Relaxed structures: Si0.28125Ge0.71875/Si0.53125Ge0.46875 on Si(001)

Each layer is strained to the substrate's lattice, and an alloy is one quasirandom cell.

A superlattice of the two layers (Ge54Si42), relaxed in r2SCAN:
96
Lattice="7.682 0 0 0 7.682 0 0 0 33.8612" pbc="T T T"
Ge 3.833 0.023 0.734
Si 3.833 3.821 0.688
Ge 0.008 3.859 0.663
Si 0.011 7.667 0.709
Si 1.889 0.021 2.116
Ge 1.939 3.815 2.114
Ge 5.744 3.843 2.091
Si 5.795 7.678 2.083
Si 1.911 1.894 3.511
Ge 5.77 1.885 3.511
Ge 1.895 5.787 3.524
Ge 5.788 5.794 3.527
Ge 0.029 1.91 4.949
Ge 3.811 1.901 4.936
Si 0.004 5.77 4.951
Ge 3.839 5.775 4.954
Ge 3.838 3.839 6.386
Ge 0.003 3.871 6.362
Ge 0.029 7.649 6.399
Ge 3.809 7.678 6.421
Ge 1.911 3.854 7.838
Ge 5.771 3.852 7.833
Si 1.918 7.665 7.837
Ge 5.761 7.67 7.833
Ge 1.914 1.887 9.24
Ge 5.767 1.915 9.265
Ge 1.918 5.793 9.295
Ge 5.762 5.765 9.32
Ge 0.004 1.878 10.714
Ge 3.835 1.933 10.705
Si 0.008 5.796 10.717
Si 3.831 5.751 10.708
Ge 0.009 3.862 12.09
Si 3.829 3.87 12.082
Si 0.002 7.656 12.143
Ge 3.838 7.651 12.138
Si 1.899 0.01 13.526
Ge 1.95 3.829 13.528
Ge 5.729 3.855 13.501
Si 5.783 7.667 13.514
Si 1.932 1.893 14.906
Ge 5.746 1.894 14.916
Ge 1.9 5.79 14.952
Ge 5.78 5.787 14.962
Ge 0.031 1.919 16.316
Ge 3.805 1.902 16.376
Si 0.005 5.763 16.369
Ge 3.834 5.777 16.403
Si 3.815 0.001 17.811
Si 3.813 3.837 17.769
Ge 0.027 3.853 17.767
Ge 0.027 7.67 17.775
Ge 5.743 0.004 19.202
Si 1.949 3.842 19.173
Ge 5.729 3.836 19.178
Si 1.938 7.68 19.195
Si 1.95 1.927 20.535
Si 1.912 5.754 20.539
Si 5.734 1.928 20.596
Si 5.773 5.753 20.588
Ge 0.017 1.95 21.936
Si 0.015 5.733 21.922
Si 3.824 1.924 21.95
Ge 3.829 5.761 21.964
Si 3.812 0.032 23.335
Si 3.813 3.812 23.337
Si 0.03 3.872 23.34
Ge 0.03 7.65 23.338
Si 1.951 0.002 24.735
Ge 5.729 0.003 24.738
Si 1.926 3.843 24.713
Ge 5.758 3.842 24.713
Ge 1.905 1.928 26.127
Ge 1.965 5.758 26.126
Ge 5.779 1.929 26.189
Ge 5.716 5.756 26.188
Si 0.02 1.923 27.563
Ge 3.823 1.932 27.618
Ge 0.018 5.764 27.562
Si 3.82 5.753 27.614
Ge 0.034 0.033 28.988
Ge 0.034 3.812 28.987
Si 3.81 3.873 29.006
Si 3.81 7.654 28.977
Si 1.955 0.002 30.393
Ge 5.728 -0.001 30.385
Si 1.941 3.843 30.41
Ge 5.742 3.846 30.402
Si 1.964 1.915 31.755
Si 5.721 1.915 31.79
Si 1.901 5.772 31.753
Si 5.785 5.772 31.8
Ge 0.007 1.883 33.126
Si 3.835 1.935 33.172
Ge 3.83 5.747 33.158
Si 0.015 5.799 33.151
